Cs4Zn4As3P (Imm2)

Cs4Zn4As3P was modelled from RbZnP (P63/mmc; itself a constructed crystal) by replacing Rb by Cs, then replacing 75% of the P by As in an ordered pattern.

How was it computed?
Structure relaxed by HSE06 in our DFT code. Also run on that structure: the hybrid DD-r2SCANH+SOC (our DFT code). Relaxed separately: r2SCAN (our DFT code) and the machine-learned potential MACE-MPA-0.

Computing times, on virtual CPUs of a shared AMD EPYC server
Method | k-points | One run
HSE06 (our DFT code) | 4×4×4 | 79 s on 4 CPUs
r2SCAN (our DFT code) | 6×6×6 | 3.4 min on 1 CPU
DD-r2SCANH+SOC (our DFT code) | 3×3×3 | 3.8 min on 8 CPUs
G0W0@r2SCAN (VASP) | 3×3×3 | not given
evGW0@r2SCAN (VASP) | 2×2×2 | not given
MACE-MPA-0 | n/a | under 1 s on 1 CPU
One run is the wall time to compute the 12-atom cell from scratch, at fixed geometry with those k-points, plus any analysis of its bands, orbitals and charges, which differs between methods. One run of DD-r2SCANH+SOC (our DFT code) leaves out the run for its permittivity. Semilocal runs correct the energies, forces and stresses of HSE06 (our DFT code) for a coarse k-mesh, and a single run's time leaves them out.

The formation energy's elemental references include orthorhombic P. DD-r2SCANH is a dielectric-dependent global hybrid on r2SCAN, whose share of exact exchange is 1/ε∞. By the cell's electronic permittivity in r2SCAN, 1/ε∞ is 12.1%. The HSE06 k-mesh is coarse, which can put its gap about 0.05 eV off.

Where are the atoms?
Orthorhombic, Imm2 (No. 44), with a = 4.243 Å, b = 23.563 Å, c = 7.354 Å
As 4d (0, 0.2505, 0.667), 2a (0, 0, 0.334)
P 2b (0, 1/2, 0.333)
Zn 2b (1/2, 0, 0.158), 2a (0, 0, 0.675), 4d (0, 0.2498, 0.333)
Cs 4d (0, 0.1247, 0.999), 4d (0, 0.3761, 0.001)

What is known of its stability?
At 0 K, HSE06 finds no imaginary vibration at the zone centre.

What does the calculation predict?
Property | Method and value
Band gap (eV) | HSE06 gives 1.08, r2SCAN gives 0.72, DD-r2SCANH+SOC gives 1.24
Formation energy (eV/atom) | HSE06 gives −0.497, r2SCAN gives −0.557, MACE-MPA-0 gives −0.427
Volume per atom (Å³) | HSE06 gives 30.64, r2SCAN gives 30.14, MACE-MPA-0 gives 31.41
Bulk modulus (GPa) | MACE-MPA-0 gives 28
Harmonic-mean hole mass (m_e) | r2SCAN gives 0.16
Shear modulus (GPa) | MACE-MPA-0 gives 19
Debye temperature from elasticity (K) | MACE-MPA-0 gives 211

The self-consistent evGW0@r2SCAN in the program VASP gives a band gap of 0.99 eV.